Relaxed structures from a DFT study of Cr on W's site beside O on Se's site in free-standing monolayer 2H-WSe2

They can include metastable forms and reference structures, such as a clean host or a free molecule. Learned potentials proposed many of the starting structures, and made any amorphous part.

A slab (CrOSe71W35, charge -1, net moment 1 μB), relaxed in r2SCAN+rVV10:
108
Lattice="19.7951 0 0 -9.8975 17.143 0 0 0 19" pbc="T T F"
Se 0.001 1.948 7.69
Se 3.278 1.916 7.908
Se 16.518 1.916 7.908
Se -1.663 4.786 7.895
Se 1.664 4.786 7.895
Se 4.951 4.765 7.949
Se 14.844 4.765 7.949
Se 0 7.644 7.931
Se -6.61 13.33 7.948
Se 6.61 13.33 7.948
Se 9.898 13.28 7.943
Se -4.965 16.184 7.932
Se 4.965 16.184 7.932
Se 6.586 1.906 7.961
Se 9.898 1.905 7.972
Se 13.21 1.905 7.961
Se 8.248 4.757 7.977
Se 11.548 4.757 7.977
Se -3.303 7.627 7.955
Se 3.303 7.627 7.955
Se 6.598 7.614 7.976
Se 9.898 7.61 7.983
Se 13.198 7.614 7.977
Se -4.954 10.477 7.971
Se -1.653 10.487 7.963
Se 1.653 10.487 7.963
Se 4.954 10.477 7.972
Se 8.244 10.459 7.981
Se 11.552 10.459 7.981
Se -3.308 13.336 7.968
Se 0 13.34 7.964
Se 3.307 13.336 7.968
Se -8.342 16.201 7.978
Se -1.656 16.194 7.966
Se 1.655 16.194 7.966
Se 8.343 16.2 7.978
Cr 0 0.29 9.485
W -1.535 2.845 9.495
W 1.536 2.845 9.495
W 3.273 0.006 9.57
W 9.897 0.001 9.631
W 16.522 0.006 9.57
W 8.237 2.849 9.634
W 11.558 2.849 9.634
W 4.91 2.861 9.604
W 14.886 2.861 9.604
W -3.291 5.707 9.602
W 0 5.716 9.564
W 3.291 5.707 9.602
W 6.587 5.705 9.634
W 9.898 5.705 9.645
W 13.208 5.705 9.634
W -4.942 8.568 9.634
W -1.646 8.571 9.615
W 1.646 8.571 9.615
W 4.943 8.568 9.634
W 8.245 8.558 9.646
W 11.551 8.558 9.646
W -6.595 11.438 9.636
W -3.303 11.429 9.631
W 0 11.434 9.627
W 3.303 11.429 9.631
W 6.595 11.439 9.636
W 9.898 11.412 9.639
W 8.282 14.227 9.612
W 11.513 14.228 9.612
W -4.972 14.296 9.618
W -1.653 14.289 9.628
W 1.653 14.289 9.628
W 4.972 14.296 9.618
W -3.327 17.14 9.617
W 3.326 17.14 9.617
O 0 1.985 10.514
Se -8.389 16.291 11.145
Se 8.389 16.291 11.146
Se 3.173 1.912 11.217
Se 16.623 1.911 11.216
Se -1.605 4.701 11.225
Se 1.605 4.701 11.225
Se 6.553 1.902 11.279
Se 9.898 1.9 11.296
Se 13.243 1.902 11.279
Se 4.917 4.747 11.281
Se 11.559 4.75 11.301
Se 14.878 4.747 11.281
Se 8.237 4.75 11.301
Se -3.281 7.6 11.283
Se 0 7.594 11.264
Se 3.282 7.6 11.282
Se 6.585 7.608 11.302
Se 9.898 7.609 11.31
Se 13.21 7.607 11.302
Se -4.948 10.478 11.299
Se -1.648 10.472 11.288
Se 1.648 10.472 11.288
Se 4.948 10.478 11.299
Se 8.24 10.469 11.303
Se 11.555 10.469 11.303
Se -3.315 13.345 11.285
Se 0 13.339 11.292
Se 3.315 13.345 11.285
Se 9.898 13.313 11.306
Se -6.616 13.357 11.299
Se 6.617 13.357 11.299
Se -5.005 16.209 11.271
Se -1.668 16.197 11.286
Se 1.668 16.197 11.286
Se 5.006 16.209 11.27

A slab (CrOSe71W35, charge -1, net moment 3 μB), relaxed in r2SCAN+rVV10:
108
Lattice="19.7951 0 0 -9.8975 17.143 0 0 0 19" pbc="T T F"
Se -0.014 1.93 7.681
Se 3.276 1.914 7.916
Se 16.486 1.94 7.901
Se -1.668 4.773 7.9
Se 1.659 4.769 7.899
Se 0 7.636 7.933
Se -6.564 13.308 7.935
Se 6.585 13.327 7.942
Se -4.931 16.179 7.936
Se 4.947 16.19 7.934
Se 6.588 1.905 7.968
Se 9.894 1.908 7.98
Se 13.196 1.909 7.97
Se 4.951 4.762 7.956
Se 8.245 4.76 7.982
Se 11.541 4.762 7.981
Se 14.831 4.772 7.956
Se -3.303 7.623 7.954
Se 3.301 7.62 7.957
Se 6.597 7.617 7.978
Se 9.895 7.617 7.988
Se 13.192 7.62 7.978
Se -4.945 10.468 7.975
Se -1.647 10.481 7.963
Se 1.653 10.482 7.962
Se 4.951 10.475 7.977
Se 8.246 10.473 7.982
Se 11.548 10.473 7.982
Se -3.288 13.331 7.97
Se 0.005 13.336 7.968
Se 3.3 13.337 7.972
Se 9.898 13.335 7.979
Se -8.26 16.168 7.974
Se -1.643 16.192 7.968
Se 1.651 16.195 7.968
Se 8.319 16.226 8.01
Cr 0.095 0.268 9.511
W -1.594 2.838 9.505
W 1.526 2.832 9.501
W 3.317 0.002 9.577
W 9.899 0 9.638
W 16.469 0.054 9.578
W 4.91 2.857 9.61
W 8.234 2.854 9.641
W 11.55 2.857 9.641
W 14.872 2.866 9.612
W -3.291 5.71 9.604
W -0.001 5.707 9.566
W 3.285 5.7 9.606
W 6.587 5.71 9.638
W 9.894 5.711 9.649
W 13.196 5.715 9.638
W -4.941 8.563 9.636
W -1.647 8.567 9.616
W 1.646 8.568 9.616
W 4.941 8.564 9.636
W 8.241 8.57 9.648
W 11.549 8.571 9.648
W -6.589 11.432 9.639
W -3.293 11.425 9.633
W 0.004 11.428 9.629
W 3.297 11.429 9.634
W 6.597 11.441 9.639
W 9.896 11.429 9.643
W -8.185 14.22 9.618
W -4.95 14.285 9.623
W -1.642 14.289 9.633
W 1.65 14.292 9.633
W 4.964 14.295 9.624
W 8.204 14.256 9.623
W -3.305 17.135 9.625
W 3.313 17.136 9.625
O -0.022 1.962 10.502
Se 8.365 16.3 11.136
Se 3.173 1.91 11.222
Se 16.593 1.931 11.241
Se -1.612 4.698 11.225
Se 1.599 4.689 11.228
Se -8.314 16.249 11.162
Se 6.556 1.902 11.285
Se 9.894 1.904 11.303
Se 13.228 1.905 11.286
Se 4.916 4.747 11.283
Se 8.234 4.755 11.307
Se 11.552 4.758 11.308
Se 14.868 4.758 11.283
Se -3.28 7.598 11.286
Se -0.001 7.588 11.264
Se 3.279 7.594 11.284
Se 6.585 7.612 11.306
Se 9.895 7.618 11.311
Se 13.205 7.616 11.306
Se -4.938 10.469 11.3
Se -1.643 10.465 11.291
Se 1.649 10.466 11.292
Se 4.944 10.474 11.298
Se 8.243 10.481 11.307
Se 11.552 10.481 11.307
Se -6.57 13.331 11.319
Se -3.296 13.337 11.291
Se 0.005 13.332 11.297
Se 3.307 13.344 11.29
Se 6.588 13.348 11.317
Se 9.9 13.36 11.279
Se -4.972 16.201 11.281
Se -1.655 16.193 11.297
Se 1.663 16.196 11.297
Se 4.987 16.212 11.283

A slab (CrOSe71W35, charge -1, net moment 1 μB), relaxed in HSE06:
108
Lattice="19.7233 0 0 -9.8616 17.0809 0 0 0 19" pbc="T T F"
Se 0.001 1.968 7.695
Se 3.263 1.907 7.921
Se 16.461 1.908 7.917
Se 14.789 4.749 7.95
Se -1.66 4.78 7.895
Se 1.659 4.779 7.897
Se 0 7.623 7.931
Se 9.863 13.229 7.947
Se -4.94 16.124 7.936
Se 4.941 16.124 7.934
Se 6.561 1.899 7.966
Se 9.861 1.899 7.974
Se 13.162 1.899 7.963
Se 4.933 4.747 7.953
Se 8.216 4.739 7.979
Se 11.505 4.74 7.978
Se -3.293 7.604 7.955
Se 3.293 7.603 7.956
Se 6.573 7.586 7.978
Se 9.861 7.582 7.983
Se 13.149 7.587 7.976
Se -4.936 10.44 7.971
Se 4.936 10.44 7.972
Se 8.213 10.42 7.982
Se 11.51 10.42 7.982
Se -1.647 10.453 7.962
Se 1.647 10.452 7.962
Se -6.586 13.281 7.955
Se -3.295 13.289 7.97
Se 0.001 13.294 7.965
Se 3.296 13.289 7.969
Se 6.587 13.281 7.954
Se -8.301 16.138 7.984
Se -1.648 16.136 7.969
Se 1.648 16.136 7.967
Se 8.304 16.138 7.982
Cr 0.002 0.289 9.494
W -1.533 2.855 9.498
W 1.532 2.854 9.5
W 9.862 0.002 9.63
W 16.451 -0.001 9.574
W 8.207 2.84 9.634
W 11.516 2.839 9.632
W 4.893 2.852 9.606
W 14.83 2.853 9.602
W -3.282 5.692 9.6
W -0.001 5.705 9.563
W 3.281 5.691 9.602
W 6.563 5.685 9.633
W 9.861 5.685 9.642
W 13.159 5.686 9.631
W -4.926 8.539 9.63
W -1.64 8.545 9.611
W 1.64 8.544 9.612
W 4.925 8.539 9.632
W 8.214 8.526 9.643
W 11.509 8.526 9.643
W -6.57 11.393 9.635
W -3.291 11.389 9.628
W 0 11.395 9.624
W 3.292 11.389 9.628
W 6.57 11.394 9.635
W 9.862 11.367 9.639
W -4.95 14.245 9.62
W -1.646 14.238 9.627
W 1.647 14.238 9.626
W 4.952 14.246 9.618
W 8.257 14.172 9.614
W 11.468 14.172 9.615
W -6.587 17.078 9.577
W -3.311 17.078 9.619
W 3.312 17.078 9.616
O -0.002 2.005 10.511
Se 3.162 1.905 11.213
Se 16.56 1.906 11.21
Se -1.603 4.7 11.224
Se 1.6 4.7 11.225
Se -8.344 16.221 11.154
Se 8.346 16.223 11.153
Se 6.531 1.896 11.276
Se 9.862 1.895 11.292
Se 13.194 1.897 11.274
Se 4.9 4.732 11.278
Se 8.207 4.734 11.296
Se 11.517 4.734 11.295
Se 14.822 4.733 11.275
Se -3.271 7.578 11.276
Se 0 7.575 11.259
Se 3.27 7.578 11.277
Se 6.561 7.58 11.297
Se 9.862 7.58 11.304
Se 13.162 7.58 11.296
Se -4.929 10.439 11.293
Se -1.642 10.437 11.281
Se 1.642 10.438 11.281
Se 4.929 10.44 11.294
Se 8.209 10.428 11.298
Se 11.514 10.428 11.298
Se -6.591 13.303 11.294
Se -3.301 13.295 11.281
Se 0.001 13.291 11.287
Se 3.302 13.296 11.28
Se 6.592 13.305 11.292
Se 9.862 13.258 11.305
Se -4.976 16.146 11.274
Se -1.658 16.138 11.283
Se 1.66 16.139 11.281
Se 4.978 16.148 11.27

A slab (CrOSe71W35, charge -1, net moment 3 μB), relaxed in HSE06:
108
Lattice="19.7233 0 0 -9.8616 17.0809 0 0 0 19" pbc="T T F"
Se -0.02 1.931 7.685
Se 3.255 1.905 7.921
Se 16.421 1.94 7.896
Se -1.665 4.761 7.897
Se 1.651 4.758 7.895
Se -3.291 7.597 7.949
Se -0.001 7.612 7.929
Se -6.532 13.253 7.93
Se 6.558 13.276 7.936
Se -4.909 16.117 7.935
Se 4.933 16.136 7.935
Se 6.561 1.898 7.964
Se 9.856 1.902 7.975
Se 13.146 1.904 7.966
Se 4.931 4.745 7.952
Se 8.213 4.743 7.977
Se 11.497 4.746 7.976
Se 14.775 4.759 7.952
Se 3.288 7.593 7.953
Se 6.573 7.589 7.974
Se 9.858 7.59 7.984
Se 13.143 7.594 7.974
Se -4.924 10.429 7.971
Se -1.64 10.444 7.958
Se 1.648 10.446 7.958
Se 4.932 10.436 7.973
Se 8.216 10.434 7.977
Se 11.507 10.434 7.978
Se -3.273 13.282 7.966
Se 0.006 13.289 7.963
Se 3.289 13.291 7.967
Se 9.862 13.288 7.983
Se -8.219 16.096 7.971
Se -1.635 16.134 7.965
Se 1.645 16.138 7.963
Se 8.283 16.16 8.001
Cr 0.097 0.259 9.511
W -1.602 2.835 9.502
W 1.511 2.836 9.498
W 9.864 0.001 9.63
W 16.414 0.067 9.572
W 4.891 2.848 9.603
W 8.202 2.843 9.633
W 11.505 2.848 9.633
W 14.813 2.861 9.604
W -3.283 5.694 9.597
W -0.001 5.691 9.56
W 3.273 5.68 9.599
W 6.562 5.689 9.63
W 9.856 5.69 9.641
W 13.145 5.696 9.631
W -4.923 8.532 9.629
W -1.642 8.538 9.608
W 1.639 8.539 9.609
W 4.923 8.533 9.628
W 8.21 8.538 9.64
W 11.507 8.541 9.64
W -6.561 11.386 9.633
W -3.279 11.383 9.626
W 0.005 11.388 9.622
W 3.286 11.389 9.626
W 6.572 11.397 9.632
W 9.861 11.382 9.636
W -8.14 14.161 9.614
W -4.927 14.229 9.618
W -1.634 14.237 9.626
W 1.645 14.242 9.625
W 4.946 14.241 9.616
W 8.164 14.204 9.616
W -6.552 17.072 9.575
W -3.291 17.074 9.618
W 3.299 17.077 9.617
O -0.025 1.964 10.491
Se 8.326 16.23 11.136
Se 3.158 1.903 11.209
Se 16.523 1.931 11.235
Se -1.611 4.689 11.217
Se 1.592 4.682 11.223
Se -8.268 16.174 11.166
Se 6.531 1.896 11.275
Se 9.856 1.898 11.291
Se 13.177 1.9 11.275
Se 4.898 4.73 11.274
Se 8.202 4.738 11.295
Se 11.508 4.742 11.297
Se 14.81 4.746 11.273
Se -3.269 7.572 11.276
Se -0.001 7.564 11.254
Se 3.267 7.569 11.273
Se 6.56 7.584 11.295
Se 9.858 7.59 11.3
Se 13.156 7.589 11.295
Se -4.917 10.428 11.29
Se -1.635 10.428 11.28
Se 1.643 10.43 11.281
Se 4.925 10.436 11.287
Se 8.212 10.442 11.297
Se 11.51 10.442 11.297
Se -6.537 13.274 11.315
Se -3.279 13.287 11.282
Se 0.007 13.285 11.286
Se 3.295 13.297 11.279
Se 6.56 13.296 11.308
Se 9.862 13.31 11.264
Se -4.946 16.138 11.273
Se -1.646 16.135 11.286
Se 1.657 16.139 11.286
Se 4.972 16.158 11.267

A slab (CrOSe71W35, charge -2, net moment 2 μB), relaxed in r2SCAN+rVV10:
108
Lattice="19.7951 0 0 -9.8975 17.143 0 0 0 19" pbc="T T F"
Se -0.005 1.946 7.681
Se 3.281 1.915 7.92
Se 16.504 1.923 7.917
Se -1.663 4.775 7.908
Se 1.661 4.774 7.907
Se 0 7.639 7.942
Se -4.942 16.177 7.932
Se 4.945 16.179 7.929
Se 6.589 1.902 7.974
Se 9.897 1.905 7.985
Se 13.203 1.903 7.976
Se 4.952 4.765 7.962
Se 8.247 4.758 7.989
Se 11.546 4.759 7.99
Se 14.84 4.767 7.963
Se -3.302 7.625 7.965
Se 3.302 7.624 7.965
Se 6.598 7.618 7.987
Se 9.897 7.615 7.994
Se 13.196 7.619 7.987
Se -4.951 10.477 7.982
Se -1.651 10.483 7.972
Se 1.652 10.484 7.971
Se 4.953 10.479 7.982
Se 8.244 10.468 7.991
Se 11.551 10.468 7.991
Se -6.6 13.331 7.955
Se -3.3 13.332 7.978
Se 0.001 13.335 7.974
Se 3.304 13.334 7.98
Se 6.605 13.337 7.957
Se 9.897 13.3 7.955
Se -8.307 16.202 7.986
Se -1.648 16.19 7.976
Se 1.651 16.191 7.977
Se 8.326 16.222 7.999
Cr 0.03 0.265 9.499
W -1.56 2.839 9.508
W 1.54 2.837 9.506
W 3.321 0.002 9.579
W 16.465 0.016 9.58
W 8.238 2.85 9.645
W 4.912 2.859 9.613
W 11.554 2.851 9.646
W 14.88 2.862 9.615
W -3.287 5.708 9.613
W 0 5.711 9.574
W 3.286 5.705 9.612
W 6.588 5.71 9.644
W 13.204 5.711 9.645
W -4.941 8.569 9.644
W -1.646 8.57 9.625
W 1.645 8.57 9.624
W 4.942 8.569 9.643
W -6.59 11.442 9.645
W -3.298 11.427 9.641
W 0.001 11.43 9.637
W 3.299 11.428 9.64
W 6.592 11.445 9.645
W 9.898 11.426 9.648
W 8.271 14.236 9.621
W 11.53 14.228 9.62
W -4.961 14.296 9.628
W -1.648 14.286 9.639
W 1.65 14.287 9.639
W 4.965 14.3 9.628
W -3.317 17.129 9.628
W 0 17.141 9.643
W 3.321 17.128 9.629
W 9.897 5.709 9.655
W 8.243 8.565 9.655
W 11.55 8.565 9.655
O -0.005 1.977 10.519
Se 8.378 16.308 11.144
Se 3.179 1.908 11.223
Se 16.608 1.914 11.228
Se -1.606 4.696 11.234
Se 1.604 4.693 11.234
Se -8.361 16.29 11.155
Se 6.555 1.899 11.287
Se 9.896 1.9 11.307
Se 13.236 1.899 11.288
Se 4.917 4.747 11.288
Se 8.235 4.752 11.31
Se 11.557 4.753 11.311
Se 14.875 4.75 11.289
Se -3.281 7.599 11.292
Se 0 7.59 11.273
Se 3.281 7.598 11.291
Se 6.585 7.612 11.311
Se 9.897 7.615 11.319
Se 13.208 7.613 11.312
Se -4.945 10.478 11.307
Se -1.646 10.469 11.298
Se 1.648 10.469 11.298
Se 4.947 10.479 11.306
Se 8.241 10.479 11.31
Se 11.554 10.479 11.31
Se -3.309 13.341 11.295
Se 0.001 13.334 11.303
Se 3.312 13.342 11.294
Se 9.898 13.331 11.31
Se -6.608 13.357 11.308
Se 6.613 13.362 11.308
Se -4.985 16.201 11.291
Se -1.662 16.192 11.299
Se 1.664 16.193 11.299
Se 4.988 16.203 11.295

A slab (CrOSe71W35, charge -2, net moment 2 μB), relaxed in r2SCAN+rVV10:
108
Lattice="19.7951 0 0 -9.8975 17.143 0 0 0 19" pbc="T T F"
Se -0.035 1.814 7.751
Se -8.161 16.114 7.764
Se 8.242 16.193 7.834
Se 3.235 1.926 7.89
Se 6.577 1.908 7.91
Se 9.89 1.91 7.923
Se 13.198 1.916 7.915
Se 16.499 1.955 7.872
Se 1.643 4.746 7.877
Se -1.665 4.764 7.872
Se 4.939 4.756 7.907
Se 8.238 4.757 7.926
Se 11.54 4.761 7.925
Se 14.835 4.775 7.906
Se -3.298 7.62 7.898
Se -0.001 7.627 7.885
Se 3.295 7.614 7.902
Se 6.591 7.613 7.916
Se 9.891 7.613 7.92
Se 13.194 7.617 7.915
Se -4.934 10.462 7.9
Se -1.641 10.477 7.9
Se 1.654 10.479 7.9
Se 4.947 10.474 7.906
Se 8.242 10.469 7.903
Se 11.552 10.465 7.898
Se -6.556 13.293 7.86
Se -3.278 13.326 7.893
Se 0.009 13.336 7.903
Se 3.3 13.338 7.902
Se 6.592 13.331 7.878
Se 9.896 13.322 7.864
Se -4.916 16.181 7.867
Se -1.639 16.194 7.907
Se 1.652 16.199 7.908
Se 4.942 16.199 7.869
Cr -9.773 16.978 9.306
W 16.468 0.048 9.519
W 1.472 2.835 9.511
W -1.584 2.857 9.511
W -0.006 5.715 9.536
W 9.901 11.433 9.548
W -8.208 14.258 9.498
W -4.937 14.278 9.541
W 8.249 14.3 9.514
W -6.593 17.11 9.505
W 9.899 0 9.578
W 4.906 2.851 9.561
W 8.227 2.85 9.584
W 11.545 2.857 9.585
W 14.865 2.874 9.564
W -3.294 5.72 9.559
W 3.283 5.703 9.559
W 6.582 5.709 9.581
W 9.89 5.712 9.588
W 13.194 5.718 9.581
W -4.94 8.568 9.571
W -1.647 8.571 9.56
W 1.644 8.571 9.561
W 4.939 8.569 9.573
W 8.24 8.571 9.577
W 11.545 8.573 9.575
W -6.583 11.421 9.556
W -3.29 11.426 9.563
W 0.007 11.43 9.566
W 3.3 11.432 9.566
W 6.597 11.441 9.561
W -1.642 14.284 9.566
W 1.654 14.291 9.568
W 4.96 14.3 9.551
W -3.303 17.138 9.562
W 3.314 17.139 9.564
O -0.038 2.102 10.537
Se -8.295 16.219 11.099
Se 8.337 16.303 11.099
Se 3.16 1.885 11.166
Se 6.551 1.896 11.232
Se 9.889 1.902 11.245
Se 13.222 1.905 11.232
Se 16.576 1.921 11.195
Se -1.628 4.735 11.21
Se 1.604 4.718 11.207
Se 4.915 4.743 11.231
Se 8.231 4.757 11.247
Se 11.547 4.761 11.249
Se 14.86 4.766 11.234
Se -3.287 7.612 11.231
Se -0.002 7.605 11.217
Se 3.282 7.604 11.228
Se 6.586 7.619 11.241
Se 9.892 7.625 11.243
Se 13.2 7.625 11.24
Se -4.941 10.477 11.229
Se -1.643 10.473 11.227
Se 1.653 10.474 11.229
Se 4.952 10.485 11.229
Se 8.251 10.495 11.224
Se 11.547 10.492 11.223
Se -6.594 13.339 11.206
Se -3.299 13.334 11.222
Se 0.007 13.334 11.232
Se 3.316 13.345 11.223
Se 6.626 13.372 11.209
Se 9.907 13.37 11.177
Se -4.97 16.186 11.206
Se -1.656 16.188 11.233
Se 1.665 16.195 11.234
Se 4.987 16.207 11.217

A slab (CrOSe71W35, charge -2, net moment 4 μB), relaxed in r2SCAN+rVV10:
108
Lattice="19.7951 0 0 -9.8975 17.143 0 0 0 19" pbc="T T F"
Se -0.001 1.942 7.654
Se 3.296 1.926 7.896
Se 16.498 1.926 7.896
Se -1.663 4.768 7.889
Se 1.663 4.768 7.889
Se 4.959 4.769 7.947
Se 14.836 4.769 7.947
Se -3.3 7.619 7.945
Se 0 7.634 7.923
Se 3.3 7.619 7.945
Se -6.538 13.301 7.894
Se 6.539 13.301 7.894
Se -4.929 16.178 7.924
Se 4.93 16.178 7.924
Se 6.595 1.905 7.96
Se 9.898 1.91 7.972
Se 13.2 1.906 7.961
Se 8.25 4.766 7.973
Se 11.545 4.766 7.973
Se 6.602 7.627 7.969
Se 9.898 7.629 7.983
Se 13.193 7.627 7.969
Se -4.942 10.468 7.97
Se -1.648 10.477 7.952
Se 1.648 10.477 7.952
Se 4.942 10.468 7.97
Se 8.249 10.492 7.974
Se 11.546 10.492 7.974
Se -3.283 13.331 7.963
Se 0 13.33 7.957
Se 3.284 13.331 7.963
Se 9.898 13.395 8.015
Se -8.281 16.194 7.991
Se -1.643 16.192 7.959
Se 1.644 16.192 7.959
Se 8.283 16.196 7.993
Cr 0.002 0.285 9.502
W -1.563 2.833 9.491
W 1.562 2.833 9.49
W 3.34 0.029 9.565
W 9.898 0 9.628
W 16.455 0.031 9.566
W 4.918 2.863 9.599
W 8.24 2.858 9.631
W 11.555 2.858 9.631
W 14.877 2.863 9.599
W -3.286 5.705 9.595
W 0 5.705 9.554
W 3.286 5.705 9.594
W 6.595 5.719 9.628
W 9.898 5.717 9.639
W 13.2 5.719 9.628
W -4.937 8.56 9.627
W -1.646 8.565 9.607
W 1.646 8.565 9.606
W 4.938 8.56 9.627
W 8.241 8.585 9.639
W 11.554 8.585 9.639
W -6.582 11.446 9.631
W -3.286 11.424 9.625
W 0 11.423 9.62
W 3.287 11.424 9.624
W 6.583 11.446 9.63
W 9.898 11.442 9.634
W -8.082 14.237 9.612
W 8.083 14.238 9.612
W -4.95 14.276 9.615
W -1.638 14.287 9.624
W 1.638 14.287 9.624
W 4.951 14.276 9.615
W -3.304 17.13 9.615
W 3.305 17.13 9.615
O -0.001 1.975 10.502
Se -8.333 16.271 11.133
Se 8.335 16.272 11.132
Se 3.191 1.919 11.217
Se 16.603 1.92 11.218
Se -1.606 4.691 11.214
Se 1.606 4.69 11.214
Se 9.898 13.417 11.226
Se 6.562 1.903 11.273
Se 9.897 1.906 11.291
Se 13.233 1.903 11.273
Se 4.923 4.754 11.27
Se 8.238 4.761 11.296
Se 11.557 4.762 11.296
Se 14.872 4.754 11.271
Se -3.277 7.593 11.276
Se 0 7.584 11.253
Se 3.278 7.593 11.276
Se 6.589 7.621 11.296
Se 9.898 7.63 11.298
Se 13.206 7.621 11.297
Se -4.935 10.467 11.287
Se -1.643 10.461 11.283
Se 1.643 10.461 11.283
Se 4.935 10.467 11.287
Se 8.245 10.499 11.297
Se 11.55 10.499 11.297
Se -6.542 13.322 11.346
Se -3.29 13.337 11.281
Se 0 13.327 11.29
Se 3.291 13.337 11.28
Se 6.542 13.322 11.346
Se -4.971 16.201 11.273
Se -1.656 16.193 11.287
Se 1.656 16.193 11.288
Se 4.972 16.201 11.274

A slab (CrOSe71W35, charge -2, net moment 4 μB), relaxed in r2SCAN+rVV10:
108
Lattice="19.7951 0 0 -9.8975 17.143 0 0 0 19" pbc="T T F"
Se 8.135 16.122 7.745
Se 0.004 1.85 7.779
Se -8.16 16.163 7.81
Se -4.874 16.164 7.837
Se 3.225 1.927 7.938
Se 6.58 1.91 7.921
Se 9.895 1.911 7.93
Se 13.204 1.916 7.921
Se 16.52 1.943 7.878
Se -1.657 4.757 7.896
Se 1.658 4.801 7.857
Se 4.946 4.762 7.911
Se 8.244 4.757 7.933
Se 11.546 4.76 7.931
Se 14.844 4.769 7.916
Se -3.298 7.619 7.907
Se -0.005 7.636 7.894
Se 3.297 7.624 7.911
Se 6.594 7.612 7.919
Se 9.897 7.61 7.922
Se 13.199 7.614 7.923
Se -4.938 10.466 7.906
Se -1.645 10.478 7.907
Se 1.645 10.479 7.905
Se 4.936 10.465 7.903
Se 8.241 10.462 7.899
Se 11.554 10.466 7.902
Se -6.567 13.31 7.872
Se -3.28 13.323 7.904
Se 0.002 13.334 7.909
Se 3.282 13.329 7.9
Se 6.561 13.297 7.864
Se 9.897 13.319 7.853
Se -1.633 16.195 7.918
Se 1.644 16.195 7.912
Se 4.912 16.19 7.871
Cr 9.808 16.834 9.3
W 16.468 0.018 9.504
W -1.562 2.84 9.526
W 1.475 2.948 9.529
W 0.013 5.73 9.548
W 9.896 11.434 9.545
W -8.231 14.275 9.499
W -4.934 14.292 9.549
W 4.943 14.284 9.544
W 8.216 14.269 9.493
W -6.479 17.085 9.514
W 9.906 0.002 9.586
W 8.235 2.85 9.592
W 4.917 2.869 9.574
W 11.551 2.856 9.592
W 14.878 2.864 9.57
W -3.295 5.721 9.571
W 3.292 5.716 9.569
W 6.586 5.713 9.587
W 9.896 5.712 9.593
W 13.201 5.713 9.588
W -4.94 8.571 9.579
W -1.65 8.576 9.57
W 1.642 8.578 9.569
W 4.943 8.573 9.577
W 8.244 8.57 9.578
W 11.547 8.573 9.579
W -6.587 11.428 9.56
W -3.293 11.423 9.571
W 0.002 11.43 9.574
W 3.294 11.428 9.569
W 6.585 11.422 9.557
W -1.641 14.283 9.575
W 1.647 14.288 9.573
W -3.303 17.129 9.571
W 3.3 17.137 9.569
O 0.012 2.158 10.545
Se 8.28 16.233 11.112
Se -8.295 16.276 11.071
Se 3.164 1.892 11.156
Se 6.559 1.898 11.24
Se 13.229 1.902 11.237
Se 16.589 1.895 11.198
Se -1.622 4.734 11.212
Se 1.624 4.781 11.25
Se 4.925 4.755 11.245
Se 14.866 4.757 11.241
Se -3.289 7.615 11.241
Se -0.004 7.617 11.228
Se 3.289 7.619 11.234
Se 6.592 7.623 11.245
Se 9.895 7.626 11.247
Se 13.2 7.625 11.245
Se -4.949 10.482 11.236
Se -1.647 10.476 11.238
Se 1.649 10.478 11.237
Se 4.947 10.482 11.235
Se 8.25 10.493 11.222
Se 11.542 10.496 11.222
Se -3.303 13.332 11.228
Se 0.003 13.333 11.241
Se 3.308 13.339 11.226
Se 6.606 13.347 11.203
Se -6.612 13.357 11.203
Se 9.893 13.372 11.17
Se -1.648 16.19 11.24
Se 1.662 16.19 11.243
Se 4.975 16.195 11.206
Se 9.896 1.904 11.254
Se 8.237 4.758 11.251
Se 11.552 4.761 11.255
Se -4.932 16.169 11.254
